Relaxed structures from a DFT study of Nb on W's site at the ⟨100⟩ edge dislocation in W (Im-3m)

They can include metastable forms and reference structures, such as a clean host or a free molecule. Learned potentials proposed many of the starting structures, and made any amorphous part.

The defect in the dipole's cell (NbW587), relaxed in PBEsol with the first 382 atoms held:
588
Lattice="33.445 0 0 0.0809 31.2054 2.2307 0 0 8.9226" pbc="T T T"
W 2.45 0.112 2.232
W 15.821 0.064 2.232
W 5.795 0.27 2.232
W 12.425 0.322 2.232
W 9.115 0.389 2.233
W 24.232 1.835 2.231
W 20.968 1.888 2.232
W 27.504 1.912 2.231
W 30.802 2.045 2.232
W 17.658 2.068 2.232
W 0.664 2.185 2.232
W 3.999 2.333 2.232
W 14.274 2.309 2.232
W 7.396 2.539 2.232
W 10.779 2.627 2.232
W 22.636 4.068 2.231
W 25.859 4.076 2.231
W 19.402 4.161 2.232
W 29.096 4.163 2.231
W 16.137 4.323 2.232
W 32.348 4.284 2.231
W 2.171 4.414 2.232
W 12.809 4.541 2.233
W 5.481 4.56 2.232
W 8.957 4.834 2.232
W 21.084 6.326 2.231
W 24.266 6.288 2.231
W 27.449 6.329 2.231
W 17.896 6.437 2.232
W 30.641 6.422 2.231
W 0.392 6.541 2.232
W 14.69 6.59 2.232
W 3.595 6.667 2.232
W 11.393 6.681 2.233
W 6.807 6.814 2.232
W 22.718 8.534 2.231
W 25.854 8.534 2.232
W 19.59 8.608 2.232
W 28.993 8.598 2.231
W 16.487 8.743 2.232
W 32.126 8.707 2.232
W 1.792 8.837 2.232
W 13.454 8.913 2.232
W 4.85 8.987 2.232
W 7.802 9.185 2.233
W 10.563 9.183 2.232
W 21.205 10.814 2.231
W 24.3 10.77 2.231
W 27.401 10.803 2.231
W 18.135 10.932 2.232
W 30.495 10.9 2.231
W 0.12 11.032 2.232
W 15.109 11.109 2.232
W 3.159 11.185 2.232
W 12.132 11.34 2.232
W 6.156 11.366 2.233
W 9.147 11.52 2.232
W 31.969 13.237 2.232
W 16.683 13.304 2.232
W 1.557 13.392 2.232
W 13.679 13.516 2.232
W 4.576 13.559 2.232
W 7.603 13.698 2.233
W 10.657 13.694 2.232
W 33.437 15.603 2.232
W 15.21 15.702 2.232
W 3.022 15.76 2.233
W 6.063 15.893 2.233
W 9.124 15.944 2.233
W 12.184 15.875 2.233
W 1.46 17.969 2.232
W 4.512 18.101 2.233
W 13.72 18.072 2.232
W 7.584 18.179 2.233
W 10.661 18.172 2.233
W 2.935 20.306 2.233
W 6.028 20.403 2.233
W 9.13 20.437 2.233
W 12.224 20.392 2.233
W 4.436 22.608 2.233
W 7.576 22.673 2.232
W 10.712 22.672 2.233
W 2.789 24.784 2.233
W 5.981 24.877 2.233
W 9.164 24.918 2.233
W 12.345 24.88 2.233
W 1.082 26.922 2.233
W 4.334 27.044 2.233
W 14.027 27.045 2.232
W 7.571 27.131 2.233
W 10.794 27.138 2.233
W 32.765 29.021 2.232
W 15.771 29.138 2.232
W 2.628 29.161 2.232
W 5.926 29.295 2.233
W 12.462 29.318 2.232
W 9.198 29.371 2.233
W 17.608 31.142 2.232
W 30.98 31.095 2.232
W 0.782 0.036 4.463
W 4.119 0.189 4.463
W 14.101 0.205 4.463
W 7.46 0.346 4.463
W 10.766 0.388 4.463
W 22.601 1.844 4.462
W 25.863 1.861 4.462
W 19.317 1.969 4.462
W 29.15 1.976 4.462
W 32.454 2.115 4.462
W 15.971 2.182 4.463
W 2.324 2.257 4.463
W 5.684 2.424 4.463
W 12.457 2.529 4.462
W 9.075 2.605 4.463
W 21.022 4.102 4.462
W 24.245 4.059 4.462
W 27.475 4.113 4.462
W 17.77 4.238 4.462
W 30.719 4.221 4.462
W 0.532 4.348 4.462
W 14.488 4.428 4.463
W 3.808 4.481 4.462
W 7.179 4.674 4.463
W 10.594 4.912 4.462
W 22.674 6.297 4.462
W 25.855 6.3 4.462
W 19.489 6.374 4.462
W 29.042 6.37 4.462
W 16.29 6.512 4.463
W 32.237 6.48 4.462
W 1.988 6.603 4.462
W 5.187 6.731 4.463
W 13.061 6.655 4.463
W 8.479 6.904 4.462
W 24.284 8.525 4.462
W 21.151 8.563 4.462
W 27.423 8.559 4.462
W 30.56 8.65 4.462
W 18.032 8.67 4.462
W 0.24 8.77 4.463
W 14.951 8.826 4.463
W 3.329 8.908 4.463
W 11.968 9.009 4.462
W 6.335 9.067 4.464
W 9.197 9.36 4.463
W 22.75 10.782 4.462
W 25.85 10.777 4.462
W 28.95 10.845 4.462
W 19.666 10.865 4.462
W 16.614 11.014 4.463
W 32.033 10.962 4.462
W 1.644 11.107 4.463
W 13.614 11.212 4.463
W 4.661 11.273 4.463
W 7.637 11.475 4.463
W 10.658 11.481 4.463
W 0.043 13.313 4.463
W 15.179 13.408 4.463
W 3.068 13.475 4.463
W 6.085 13.639 4.463
W 12.176 13.619 4.463
W 9.13 13.722 4.463
W 1.507 15.683 4.463
W 4.54 15.831 4.463
W 13.7 15.797 4.463
W 7.59 15.933 4.464
W 10.656 15.926 4.463
W 2.984 18.04 4.463
W 12.194 18.133 4.463
W 6.046 18.15 4.464
W 9.123 18.187 4.464
W 4.48 20.361 4.463
W 7.579 20.429 4.463
W 10.68 20.424 4.464
W 2.869 22.557 4.463
W 6.007 22.647 4.463
W 12.279 22.643 4.463
W 9.146 22.681 4.463
W 4.387 24.836 4.464
W 7.574 24.906 4.463
W 10.756 24.91 4.463
W 2.711 26.986 4.463
W 5.955 27.093 4.463
W 9.185 27.148 4.463
W 12.408 27.104 4.463
W 0.975 29.091 4.463
W 4.28 29.231 4.463
W 14.113 29.237 4.463
W 7.566 29.345 4.463
W 10.829 29.363 4.463
W 32.647 31.17 4.463
W 2.45 0.112 6.693
W 15.821 0.064 6.694
W 5.795 0.27 6.694
W 12.425 0.322 6.694
W 9.115 0.389 6.694
W 24.232 1.835 6.693
W 20.968 1.888 6.693
W 27.504 1.912 6.693
W 30.802 2.045 6.693
W 17.658 2.068 6.693
W 0.664 2.185 6.693
W 3.999 2.333 6.693
W 14.274 2.309 6.694
W 7.396 2.539 6.694
W 10.779 2.627 6.694
W 22.636 4.068 6.693
W 25.859 4.076 6.693
W 19.402 4.161 6.693
W 29.096 4.163 6.693
W 16.137 4.323 6.693
W 32.348 4.284 6.693
W 2.171 4.414 6.693
W 12.809 4.541 6.694
W 5.481 4.56 6.694
W 8.957 4.834 6.694
W 21.084 6.326 6.693
W 24.266 6.288 6.693
W 27.449 6.329 6.693
W 17.896 6.437 6.693
W 30.641 6.422 6.693
W 0.392 6.541 6.693
W 14.69 6.59 6.693
W 3.595 6.667 6.693
W 11.393 6.681 6.694
W 6.807 6.814 6.693
W 22.718 8.534 6.693
W 25.854 8.534 6.693
W 19.59 8.608 6.693
W 28.993 8.598 6.693
W 16.487 8.743 6.693
W 32.126 8.707 6.693
W 1.792 8.837 6.693
W 13.454 8.913 6.693
W 4.85 8.987 6.694
W 7.802 9.185 6.694
W 10.563 9.183 6.694
W 21.205 10.814 6.693
W 24.3 10.77 6.692
W 27.401 10.803 6.693
W 18.135 10.932 6.693
W 30.495 10.9 6.693
W 0.12 11.032 6.693
W 15.109 11.109 6.693
W 3.159 11.185 6.693
W 12.132 11.34 6.693
W 6.156 11.366 6.694
W 9.147 11.52 6.694
W 31.969 13.237 6.693
W 16.683 13.304 6.693
W 1.557 13.392 6.693
W 13.679 13.516 6.694
W 4.576 13.559 6.694
W 7.603 13.698 6.694
W 10.657 13.694 6.694
W 33.437 15.603 6.694
W 15.21 15.702 6.693
W 3.022 15.76 6.694
W 6.063 15.893 6.694
W 9.124 15.944 6.694
W 12.184 15.875 6.694
W 1.46 17.969 6.694
W 4.512 18.101 6.694
W 13.72 18.072 6.694
W 7.584 18.179 6.694
W 10.661 18.172 6.694
W 2.935 20.306 6.694
W 6.028 20.403 6.694
W 9.13 20.437 6.694
W 12.224 20.392 6.694
W 4.436 22.608 6.694
W 7.576 22.673 6.694
W 10.712 22.672 6.694
W 2.789 24.784 6.694
W 5.981 24.877 6.694
W 9.164 24.918 6.694
W 12.345 24.88 6.694
W 1.082 26.922 6.694
W 4.334 27.044 6.694
W 14.027 27.045 6.694
W 7.571 27.131 6.694
W 10.794 27.138 6.694
W 32.765 29.021 6.693
W 15.771 29.138 6.694
W 2.628 29.161 6.694
W 5.926 29.295 6.694
W 12.462 29.318 6.694
W 9.198 29.371 6.694
W 17.608 31.142 6.693
W 30.98 31.095 6.693
W 0.782 0.036 8.924
W 4.119 0.189 8.924
W 14.101 0.205 8.925
W 7.46 0.346 8.925
W 10.766 0.388 8.925
W 22.601 1.844 8.924
W 25.863 1.861 8.924
W 19.317 1.969 8.924
W 29.15 1.976 8.924
W 32.454 2.115 8.924
W 15.971 2.182 8.924
W 2.324 2.257 8.924
W 5.684 2.424 8.925
W 12.457 2.529 8.924
W 9.075 2.605 8.925
W 21.022 4.102 8.924
W 24.245 4.059 8.924
W 27.475 4.113 8.924
W 17.77 4.238 8.924
W 30.719 4.221 8.924
W 0.532 4.348 8.924
W 14.488 4.428 8.925
W 3.808 4.481 8.924
W 7.179 4.674 8.924
W 10.594 4.912 8.924
W 22.674 6.297 8.924
W 25.855 6.3 8.924
W 19.489 6.374 8.924
W 29.042 6.37 8.923
W 16.29 6.512 8.924
W 32.237 6.48 8.924
W 1.988 6.603 8.924
W 5.187 6.731 8.925
W 13.061 6.655 8.925
W 8.479 6.904 8.924
W 24.284 8.525 8.924
W 21.151 8.563 8.924
W 27.423 8.559 8.924
W 30.56 8.65 8.924
W 18.032 8.67 8.924
W 0.24 8.77 8.924
W 14.951 8.826 8.924
W 3.329 8.908 8.924
W 11.968 9.009 8.924
W 6.335 9.067 8.925
W 9.196 9.36 8.925
W 22.75 10.782 8.924
W 25.85 10.777 8.924
W 28.95 10.845 8.924
W 19.666 10.865 8.924
W 16.614 11.014 8.925
W 32.033 10.962 8.924
W 1.644 11.107 8.925
W 13.614 11.212 8.924
W 4.661 11.273 8.925
W 7.637 11.475 8.925
W 10.658 11.481 8.925
W 0.043 13.313 8.925
W 15.179 13.408 8.924
W 3.068 13.475 8.924
W 6.085 13.639 8.925
W 12.176 13.619 8.925
W 9.13 13.722 8.925
W 1.507 15.683 8.924
W 4.54 15.831 8.924
W 13.7 15.797 8.924
W 7.59 15.933 8.924
W 10.656 15.926 8.924
W 2.984 18.04 8.924
W 12.194 18.133 8.924
W 6.046 18.15 8.924
W 9.123 18.187 8.924
W 4.48 20.361 8.924
W 7.579 20.429 8.924
W 10.68 20.424 8.924
W 2.869 22.557 8.924
W 6.007 22.647 8.924
W 12.279 22.643 8.924
W 9.146 22.681 8.924
W 4.387 24.836 8.924
W 7.574 24.906 8.924
W 10.756 24.91 8.924
W 2.711 26.986 8.924
W 5.955 27.093 8.924
W 9.185 27.148 8.924
W 12.408 27.104 8.924
W 0.975 29.091 8.924
W 4.28 29.231 8.924
W 14.113 29.237 8.924
W 7.566 29.345 8.924
W 10.829 29.363 8.924
W 32.647 31.17 8.924
W 22.772 13.033 2.231
W 25.848 13.03 2.23
W 19.711 13.13 2.231
W 28.918 13.108 2.231
W 21.249 15.325 2.23
W 24.31 15.263 2.23
W 27.367 15.321 2.229
W 18.22 15.495 2.231
W 30.406 15.451 2.231
W 22.777 17.507 2.23
W 25.827 17.519 2.231
W 19.747 17.672 2.23
W 28.85 17.657 2.229
W 31.87 17.817 2.231
W 16.744 17.895 2.231
W 24.288 19.7 2.225
W 21.283 19.824 2.231
W 27.268 19.859 2.229
W 30.266 20.027 2.23
W 18.31 20.082 2.231
W 33.307 20.175 2.232
W 15.289 20.272 2.232
W 22.835 21.941 2.249
W 25.62 22.059 2.241
W 28.574 22.232 2.229
W 19.955 22.268 2.231
W 31.634 22.371 2.231
W 1.303 22.499 2.232
W 16.933 22.459 2.232
W 13.837 22.6 2.232
W 22.017 24.391 2.219
W 26.609 24.436 2.232
W 29.839 24.543 2.231
W 18.74 24.608 2.232
W 33.038 24.665 2.232
W 15.536 24.772 2.231
W 24.163 26.291 2.221
W 20.689 26.626 2.233
W 27.985 26.654 2.236
W 31.265 26.793 2.232
W 17.312 26.88 2.231
W 22.606 28.632 2.233
W 25.985 28.622 2.23
W 19.18 28.889 2.232
W 29.441 28.88 2.234
W 24.31 30.809 2.231
W 20.992 30.91 2.232
W 27.621 30.926 2.233
W 24.31 13.019 4.461
W 21.238 13.071 4.462
W 27.385 13.06 4.462
W 18.192 13.207 4.462
W 30.445 13.169 4.462
W 22.777 15.277 4.461
W 25.842 15.276 4.461
W 19.73 15.399 4.461
W 28.889 15.381 4.461
W 31.922 15.526 4.462
W 16.714 15.598 4.462
W 24.302 17.487 4.46
W 21.254 17.571 4.461
W 27.342 17.579 4.461
W 30.359 17.738 4.462
W 18.246 17.784 4.461
W 33.386 17.895 4.462
W 15.235 17.992 4.462
W 22.778 19.708 4.46
W 25.786 19.751 4.46
W 28.763 19.943 4.461
W 19.805 19.966 4.461
W 31.781 20.103 4.462
W 1.395 20.244 4.463
W 16.807 20.186 4.462
W 13.761 20.341 4.463
W 24.223 21.899 4.46
W 21.442 22.14 4.461
W 27.084 22.155 4.46
W 30.093 22.304 4.462
W 18.466 22.365 4.461
W 33.187 22.437 4.462
W 15.393 22.538 4.462
W 24.921 24.403 4.463
W 20.362 24.5 4.462
W 28.235 24.483 4.462
W 31.442 24.603 4.462
W 1.193 24.726 4.463
W 17.146 24.695 4.462
W 13.941 24.835 4.463
W 22.526 26.413 4.463
W 26.284 26.56 4.462
W 29.635 26.73 4.462
W 18.991 26.767 4.462
W 32.901 26.858 4.463
W 15.669 26.969 4.462
W 24.309 28.567 4.462
W 20.921 28.734 4.462
W 27.753 28.786 4.462
W 17.473 29.019 4.462
W 31.111 28.953 4.462
W 22.657 30.837 4.462
W 25.959 30.843 4.462
W 19.313 31.015 4.462
W 29.305 31.018 4.462
W 22.772 13.033 6.692
W 25.848 13.029 6.693
W 19.711 13.13 6.693
W 28.918 13.108 6.692
W 21.249 15.325 6.692
W 24.31 15.263 6.692
W 27.368 15.321 6.693
W 18.22 15.495 6.692
W 30.406 15.451 6.692
W 22.777 17.507 6.691
W 25.826 17.519 6.69
W 19.747 17.672 6.692
W 28.85 17.657 6.693
W 31.87 17.817 6.693
W 16.744 17.895 6.692
W 24.288 19.7 6.695
W 21.283 19.823 6.69
W 27.268 19.859 6.691
W 30.266 20.027 6.693
W 18.31 20.082 6.692
W 33.307 20.175 6.693
W 15.289 20.272 6.693
W 22.835 21.939 6.671
W 25.62 22.059 6.678
W 28.574 22.231 6.693
W 19.955 22.268 6.691
W 31.634 22.371 6.693
W 1.303 22.499 6.693
W 16.933 22.459 6.692
W 13.837 22.6 6.693
W 22.017 24.391 6.703
W 26.608 24.436 6.692
W 29.839 24.543 6.693
W 18.74 24.608 6.692
W 33.039 24.665 6.693
W 15.536 24.772 6.693
W 24.163 26.29 6.701
W 20.689 26.626 6.691
W 27.985 26.653 6.688
W 31.265 26.793 6.693
W 17.312 26.88 6.693
W 22.606 28.631 6.692
W 25.985 28.622 6.693
W 19.18 28.889 6.692
W 29.441 28.88 6.69
W 24.31 30.809 6.693
W 20.993 30.91 6.692
W 27.621 30.926 6.691
W 24.31 13.02 8.923
W 21.238 13.071 8.923
W 27.385 13.06 8.923
W 18.192 13.208 8.923
W 30.445 13.17 8.923
W 22.778 15.28 8.922
W 25.842 15.28 8.922
W 19.731 15.401 8.923
W 28.889 15.382 8.923
W 31.922 15.526 8.924
W 16.713 15.598 8.923
W 24.302 17.492 8.922
W 21.258 17.579 8.922
W 27.337 17.586 8.922
W 30.358 17.738 8.923
W 18.246 17.783 8.923
W 33.385 17.895 8.923
W 15.235 17.992 8.924
W 22.781 19.73 8.922
W 25.782 19.765 8.921
W 28.765 19.945 8.922
W 19.8 19.962 8.922
W 31.782 20.103 8.923
W 1.395 20.244 8.924
W 16.806 20.186 8.923
W 13.76 20.341 8.924
Nb 24.194 21.997 8.921
W 21.42 22.125 8.922
W 27.085 22.159 8.921
W 30.094 22.304 8.923
W 18.46 22.364 8.923
W 33.187 22.437 8.924
W 15.392 22.537 8.924
W 20.358 24.497 8.923
W 24.945 24.518 8.927
W 28.243 24.486 8.923
W 31.443 24.604 8.924
W 1.193 24.726 8.924
W 17.145 24.694 8.923
W 13.941 24.835 8.924
W 22.494 26.429 8.924
W 26.336 26.59 8.923
W 29.638 26.733 8.923
W 18.99 26.767 8.923
W 32.902 26.858 8.924
W 15.669 26.969 8.924
W 24.31 28.569 8.923
W 20.915 28.738 8.923
W 27.777 28.803 8.923
W 17.473 29.02 8.924
W 31.113 28.954 8.923
W 22.657 30.837 8.923
W 25.96 30.845 8.923
W 19.312 31.016 8.924
W 29.31 31.022 8.924
